Relaxed surfaces of CoFe3N4 (P-43m)

Miller indices refer to the conventional cell with roughly a = 4.2 Å. A slab's termination, or an adsorbate's site, needn't be the most stable one. Unless it was free, the lattice is the bulk crystal's, which may come from another functional.

A (111) slab (5 Co, 15 Fe and 20 N atoms, net moment 3.3 μB), relaxed in r2SCAN with the first 15 atoms held:
40
Lattice="6.1662 0 0 3.0831 5.4283 0 0 0 24.9279" pbc="T T F"
Fe 3.083 0.175 10.245
Co 6.166 0.175 10.245
Fe 4.625 2.889 10.245
Fe 7.708 2.889 10.245
N 3.083 0.217 12.145
N 6.166 0.215 12.148
N 4.623 2.936 12.15
N 7.709 2.936 12.15
Fe 1.542 1.138 12.783
Fe 4.625 1.138 12.783
Fe 3.083 3.852 12.783
Co 6.166 3.852 12.783
N 1.54 1.185 14.688
N 4.626 1.185 14.688
N 3.083 3.894 14.683
N 1.557 0.888 7.272
N 4.609 0.888 7.272
N 3.083 3.65 7.264
N 6.166 3.66 7.278
Co 3.083 1.886 7.701
Fe 6.166 1.888 7.708
Fe 4.612 4.606 7.719
Fe 7.72 4.606 7.719
N 3.083 1.951 9.636
N 6.166 1.957 9.602
N 4.617 4.67 9.608
N 7.716 4.67 9.608
N 6.166 3.898 14.684
Co 3.083 2.091 15.329
Fe 6.166 2.093 15.325
Fe 4.622 4.796 15.334
Fe 7.71 4.796 15.334
N 3.083 2.26 17.3
N 6.166 2.251 17.32
N 4.578 5.004 17.272
N 7.754 5.004 17.272
Fe 3.083 0.457 17.645
Fe 4.626 3.212 17.635
Fe 7.707 3.212 17.635
Co 6.166 0.508 17.739

A (221) slab (7 Co, 21 Fe and 28 N atoms, net moment 3.3 μB), relaxed in r2SCAN with the first 20 atoms held:
56
Lattice="6.2428 0 0 -3.0453 9.2618 0 0 0 24.0592" pbc="T T F"
Fe 0.228 7.259 10.379
Co 3.35 7.259 10.379
N 0.187 1.6 10.745
N 3.315 1.601 10.748
Fe 1.751 0.576 11.113
Fe 4.872 0.576 11.113
N -1.334 4.18 11.477
N 1.791 4.182 11.483
Fe 0.228 3.154 11.848
Co 3.35 3.154 11.848
N 0.27 6.758 12.217
N 3.385 6.757 12.214
Fe -1.294 5.732 12.582
Fe 1.827 5.732 12.582
N 4.909 0.075 12.946
N 1.791 0.077 12.952
Co 0.304 8.311 13.317
Fe 3.426 8.311 13.317
N 0.27 2.653 13.686
N 3.385 2.652 13.683
N -1.458 7.259 7.173
N 1.657 7.31 7.219
Co 0.143 6.541 7.642
Fe 3.262 6.547 7.62
N 0.018 0.498 7.961
N 3.172 0.549 7.976
Fe -1.4 8.844 8.204
Fe 1.728 8.871 8.224
N 1.666 3.002 8.666
N 4.739 2.973 8.677
Co 0.133 2.089 8.9
Fe 3.25 2.094 8.933
N 0.192 5.649 9.275
N 3.294 5.669 9.265
Fe -1.388 4.609 9.603
Fe 1.75 4.596 9.608
N -1.344 8.29 10.024
N 1.779 8.288 10.024
Fe 1.812 1.623 14.063
Fe 4.924 1.623 14.053
N -1.212 5.169 14.41
N 1.9 5.22 14.44
Co 0.368 4.173 14.824
Fe 3.431 4.188 14.844
Fe 1.973 6.888 15.237
N 0.376 7.808 15.236
N 3.559 7.825 15.215
Fe -1.153 6.773 15.343
N 5.085 1.198 15.949
Fe 3.517 0.227 16.025
N 1.921 1.167 16.018
Co 0.376 0.194 16.07
Fe 2.016 2.863 16.729
N 0.489 3.667 16.659
N 3.591 3.761 16.661
Fe 5.104 2.846 16.85

A (110) slab (4 Co, 12 Fe and 16 N atoms, net moment 1.7 μB), relaxed in r2SCAN with the first 16 atoms held:
32
Lattice="4.3602 0 0 0 6.2428 0 0 0 25.0664" pbc="T T F"
N 1.091 0.187 10.19
Fe 2.18 1.751 10.192
N 1.091 3.315 10.194
Fe 2.18 4.872 10.192
N 3.269 4.909 11.749
Fe 0 0.228 11.752
N 3.269 1.791 11.755
Co 0 3.35 11.752
N 1.091 0.27 13.314
Fe 2.18 1.827 13.312
N 1.091 3.385 13.311
Fe 2.18 4.949 13.312
Co 0 0.304 14.873
N 3.269 1.864 14.87
Fe 0 3.426 14.873
N 3.269 4.988 14.876
N 1.233 0.039 7.107
N 1.189 3.165 7.075
Fe 2.102 1.65 7.234
Fe 1.986 4.76 7.359
Co 0.054 0.148 8.607
N 3.325 1.712 8.637
Fe 0.059 3.3 8.569
N 3.303 4.838 8.601
N 1.113 0.355 16.439
N 1.146 3.467 16.426
Fe 2.242 1.877 16.479
Fe 2.25 5.028 16.482
Fe 4.18 0.443 17.713
Co 4.236 3.548 17.758
N 3.37 2.043 17.952
N 3.425 5.164 17.995

A (331) slab (11 Co, 33 Fe and 44 N atoms, net moment 6.5 μB), relaxed in r2SCAN with the first 32 atoms held:
88
Lattice="6.2428 0 0 -3.0453 13.4475 0 0 0 25.5257" pbc="T T F"
N 0.187 0.748 11.119
N 3.315 0.749 11.122
N -1.334 7.474 11.117
N 1.791 7.476 11.123
Fe 0.228 6.413 11.373
Co 3.35 6.413 11.373
Fe -1.294 13.137 11.373
Fe 1.827 13.137 11.373
N 1.791 3.234 12.135
N 4.909 3.233 12.129
N 0.27 9.956 12.134
N 3.385 9.955 12.131
Fe 0.228 2.172 12.385
Co 3.35 2.172 12.385
Fe -1.294 8.896 12.385
Fe 1.827 8.896 12.385
N 0.27 5.714 13.146
N 3.385 5.714 13.143
N -1.255 12.441 13.147
N 1.864 12.439 13.141
Fe 1.827 4.655 13.397
Fe 4.949 4.655 13.397
Co 0.304 11.379 13.397
Fe 3.426 11.379 13.397
N 0.27 1.473 14.157
N 3.385 1.473 14.154
N -1.255 8.2 14.159
N 1.864 8.198 14.152
Fe 1.827 0.414 14.409
Fe 4.949 0.414 14.409
Co 0.304 7.138 14.409
Fe 3.426 7.138 14.409
N -1.444 11.023 7.155
N 1.673 11.051 7.215
Fe 3.283 10.263 7.531
Co 0.152 10.266 7.57
N 4.741 6.604 8.138
N 3.184 0.015 8.248
N 1.614 6.693 8.154
N -3.023 13.408 8.227
Fe -1.39 12.476 8.369
Fe 1.736 12.492 8.388
Co 0.121 5.864 8.528
Fe 3.21 5.939 8.576
N 0.207 9.207 9.088
N 3.329 9.232 9.066
N 4.738 2.325 9.212
N 1.669 2.355 9.199
Co 0.132 1.431 9.34
Fe -1.358 8.118 9.312
Fe 1.788 8.124 9.325
Fe 3.248 1.433 9.373
N 0.183 4.914 10.123
N 3.276 4.941 10.116
N -1.332 11.729 10.12
N 1.785 11.727 10.116
Fe 1.747 3.84 10.31
Fe 4.847 3.846 10.319
Fe 0.241 10.652 10.36
Co 3.36 10.67 10.353
N 1.893 3.899 15.188
N 5.036 3.897 15.177
N 0.332 10.696 15.171
N 3.446 10.684 15.152
Fe -1.246 9.631 15.423
Fe 1.862 9.616 15.425
Co 0.349 2.841 15.475
Fe 3.447 2.871 15.478
Fe -1.145 5.464 16.179
Fe 1.981 5.485 16.166
N 1.939 13.114 16.168
N -1.187 13.166 16.206
N 0.411 6.451 16.263
N 3.534 6.477 16.25
Co -2.731 12.084 16.447
Fe 0.358 12.087 16.489
N 0.376 2.057 17.196
N 3.5 2.087 17.202
Fe 0.45 8.04 17.23
Fe 1.888 1.216 17.269
Fe 5.014 1.176 17.261
Co 3.584 8.004 17.27
N -1.135 9 17.323
N 2.034 8.996 17.264
Fe -1.059 10.606 18.218
N 3.651 11.41 18.226
Fe 2.038 10.551 18.322
N 0.528 11.488 18.255
